Relaxed structures: P-31m Li2ZrF6(10-11) on C2/c BiVO4(11-1)

1 cell of Li2ZrF6(10-11) on 1 of BiVO4(11-1), with [1-210] along [101]; the film is strained by +4.3% and +0.8% in the plane and −1.3% along its normal. The learned potential PET-MAD placed the film on the substrate, for up to three pairs of terminations. DFT then relaxed up to 6 Å on each side of the interface, with the rest of the substrate held and the rest of the film rigid, and the same atoms of each slab alone.

The interface (8 Bi, 36 F, 12 Li, 32 O, 8 V and 6 Zr atoms), relaxed in r2SCAN+rVV10:
102
Lattice="5.1177 0 0 2.558 6.3216 0 0 0 50.4" pbc="T T F"
O 5.968 4.453 6.506
Bi 5.084 0.012 6.727
O 4.489 2.168 6.91
O 1.833 1.114 7.364
V 5.01 3.641 7.575
O 3.582 4.681 7.862
O 6.555 6.241 8.577
V 2.586 0.969 8.864
O 5.822 3.413 9.119
O 3.255 2.368 9.633
O 1.401 0.374 9.896
Bi 2.519 4.568 9.966
Bi 5.099 2.014 11.198
O 6.366 6.221 11.336
O 4.398 4.277 11.55
O 1.839 3.327 11.969
V 5.121 5.631 12.348
O 1.292 0.441 12.627
O 3.833 1.874 13.229
V 2.562 3.005 13.508
O 5.844 5.309 13.886
O 3.285 4.359 14.306
O 1.291 2.45 14.532
Bi 5.121 0.347 14.683
Bi 5.12 4.034 15.847
O 3.832 1.93 15.997
O 1.838 0.021 16.224
O 6.955 5.393 16.644
V 2.561 1.375 17.022
O 1.29 2.506 17.301
O 3.831 3.94 17.903
V 2.56 5.071 18.182
O 3.284 1.054 18.561
O 0.678 0.118 18.954
O 6.413 4.477 19.195
Bi 5.151 2.433 19.294
O 3.743 4.068 20.623
Bi 5.178 6.117 20.596
O 1.847 2.046 20.835
O 4.388 0.945 21.589
V 2.512 3.441 21.615
O 6.273 4.488 21.975
O 4.12 6.089 22.67
V 5.268 0.739 23.056
O 3.28 3.14 23.086
O 5.798 2.185 23.757
Bi 4.968 4.3 23.875
O 7.032 6.171 24.277
F 3.161 4.291 25.536
F 2.663 0.452 25.946
Li 1.791 2.108 26.133
F 5.87 4.161 26.281
Zr 7.043 5.904 26.43
F 5.156 1.492 26.54
Li 4.251 3.59 27.217
F 3.478 5.379 27.636
F 2.617 2.685 27.811
F 6.192 6.11 28.288
F 5.28 3.579 28.885
Li 4.487 5.508 29.182
F 1.023 0.943 29.481
Zr 1.839 2.775 29.704
F 2.678 4.573 29.989
Li 4.446 0.075 30.113
F 3.497 1.857 30.433
F 5.239 5.577 30.941
F 6.098 2.841 31.522
F 0.173 0.215 31.981
Li 4.386 2.016 32.255
F 3.548 3.826 32.546
Zr 4.389 5.66 32.774
F 2.671 1.173 33.003
Li 1.834 2.983 33.292
F 6.047 4.783 33.568
F 5.239 2.158 34.026
F 3.538 5.744 34.607
F 2.731 3.118 35.065
Li 6.944 4.918 35.34
F 3.548 0.407 35.63
Zr 4.389 2.241 35.859
F 5.23 4.076 36.087
Li 4.393 5.886 36.377
F 0.929 1.364 36.652
F 2.68 5.061 37.11
F 3.539 2.325 37.692
F 5.267 6.028 38.161
Li 1.822 1.508 38.495
F 6.073 3.306 38.715
Zr 6.913 5.127 38.916
F 5.196 0.627 39.207
Li 4.367 2.408 39.528
F 3.457 4.286 39.727
F 2.66 1.712 40.263
F 6.081 5.207 40.779
F 5.302 2.65 41.296
Li 4.323 4.414 41.401
F 3.621 6.227 41.906
Zr 1.867 1.803 42.182
F 2.693 3.682 42.347
Li 7.059 5.618 42.348
F 3.438 0.744 42.835
F 1 2.033 43.875

The strained slab of P-31m Li2ZrF6(10-11) alone (36 F, 12 Li and 6 Zr atoms), relaxed in r2SCAN+rVV10:
54
Lattice="5.1177 0 0 2.558 6.3216 0 0 0 33.6" pbc="T T F"
F 2.625 5.871 7.236
F 2.772 0.783 8.309
Li 1.723 2.257 8.753
F 6.085 4.197 8.792
Zr 6.918 6.069 8.949
F 5.167 1.642 9.219
Li 4.459 3.455 9.718
F 3.483 5.226 9.825
F 2.694 2.67 10.336
F 6.125 6.167 10.87
F 5.317 3.589 11.394
Li 4.417 5.469 11.594
F 1.03 0.926 11.914
Zr 1.866 2.751 12.198
F 2.706 4.572 12.406
Li 4.403 0.05 12.626
F 3.513 1.852 12.958
F 5.241 5.556 13.425
F 6.1 2.82 14.007
F 0.175 0.194 14.465
Li 4.388 1.994 14.739
F 3.55 3.804 15.03
Zr 4.391 5.639 15.258
F 2.674 1.152 15.487
Li 1.837 2.962 15.776
F 6.049 4.762 16.052
F 5.242 2.136 16.51
F 3.541 5.722 17.091
F 2.733 3.096 17.549
Li 6.946 4.897 17.824
F 3.551 0.385 18.114
Zr 4.391 2.22 18.343
F 5.232 4.054 18.571
Li 4.395 5.864 18.861
F 0.932 1.343 19.136
F 2.682 5.039 19.594
F 3.541 2.303 20.176
F 5.269 6.007 20.645
Li 1.824 1.486 20.979
F 6.075 3.284 21.199
Zr 6.916 5.106 21.4
F 5.198 0.605 21.691
Li 4.369 2.387 22.012
F 3.459 4.264 22.211
F 2.662 1.69 22.747
F 6.083 5.185 23.262
F 5.305 2.629 23.78
Li 4.325 4.393 23.884
F 3.623 6.206 24.39
Zr 1.87 1.782 24.666
F 2.696 3.661 24.831
Li 7.062 5.596 24.832
F 3.441 0.722 25.319
F 1.002 2.011 26.359
